Relaxed crystal structures

Sm3Ge2Si2 (Immm), relaxed in r2SCAN:
{"group": "Immm", "cell": {"a": 3.993, "b": 4.336, "c": 17.968}, "sites": [["Sm", "2a", 0, 0, 0], ["Sm", "4j", 0.5, 0, 0.1808], ["Ge", "4j", 0.5, 0, 0.3498], ["Si", "4i", 0, 0, 0.4356]]}

La5Ge5Si2 (C2/m), relaxed in r2SCAN:
{"group": "C2/m", "cell": {"a": 15.334, "b": 4.213, "c": 11.579, "beta": 126.53}, "sites": [["La", "2a", 0, 0, 0], ["La", "4i", 0.3138, 0, 0.4211], ["La", "4i", 0.3734, 0, 0.1788], ["Ge", "2c", 0, 0, 0.5], ["Ge", "4i", 0.059, 0, 0.3139], ["Ge", "4i", 0.3018, 0, 0.8657], ["Si", "4i", 0.3776, 0, 0.732]]}

La5Ge5Si2 (Cmcm), relaxed in r2SCAN:
{"group": "Cmcm", "cell": {"a": 4.58, "b": 63.886, "c": 4.104}, "sites": [["La", "4c", 0, 0.4707, 0.25], ["La", "4c", 0, 0.5851, 0.25], ["La", "4c", 0, 0.874, 0.25], ["La", "4c", 0, 0.178, 0.25], ["La", "4c", 0, 0.7702, 0.25], ["Ge", "4c", 0, 0.0113, 0.25], ["Ge", "4c", 0, 0.0514, 0.25], ["Ge", "4c", 0, 0.9233, 0.25], ["Ge", "4c", 0, 0.6359, 0.25], ["Ge", "4c", 0, 0.7199, 0.25], ["Si", "4c", 0, 0.3405, 0.25], ["Si", "4c", 0, 0.3037, 0.25]]}

La2GeSi2 (Cmcm), relaxed in r2SCAN:
{"group": "Cmcm", "cell": {"a": 4.551, "b": 25.425, "c": 4.113}, "sites": [["La", "4c", 0, 0.4324, 0.25], ["La", "4c", 0, 0.7, 0.25], ["Ge", "4c", 0, 0.8256, 0.25], ["Si", "4c", 0, 0.0229, 0.25], ["Si", "4c", 0, 0.1155, 0.25]]}

LaGeSi (Imma), relaxed in r2SCAN:
{"group": "Imma", "cell": {"a": 4.47, "b": 4.328, "c": 14.212}, "sites": [["La", "4e", 0, 0.25, 0.1233], ["Ge", "4e", 0, 0.25, 0.7064], ["Si", "4e", 0, 0.25, 0.537]]}

V10Ge3Si3 (Fmm2), relaxed in PBEsol:
{"group": "Fmm2", "cell": {"a": 4.752, "b": 13.235, "c": 13.289}, "sites": [["V", "8c", 0, 0.0976, 0], ["V", "8c", 0, 0.0979, 0.344], ["V", "8c", 0, 0.1734, 0.5745], ["V", "8c", 0, 0.1751, 0.7673], ["V", "8d", 0.2482, 0, 0.169], ["Ge", "4a", 0, 0, 0.8367], ["Ge", "8b", 0.25, 0.25, 0.4213], ["Si", "4a", 0, 0, 0.5052], ["Si", "8c", 0, 0.1654, 0.1714]]}
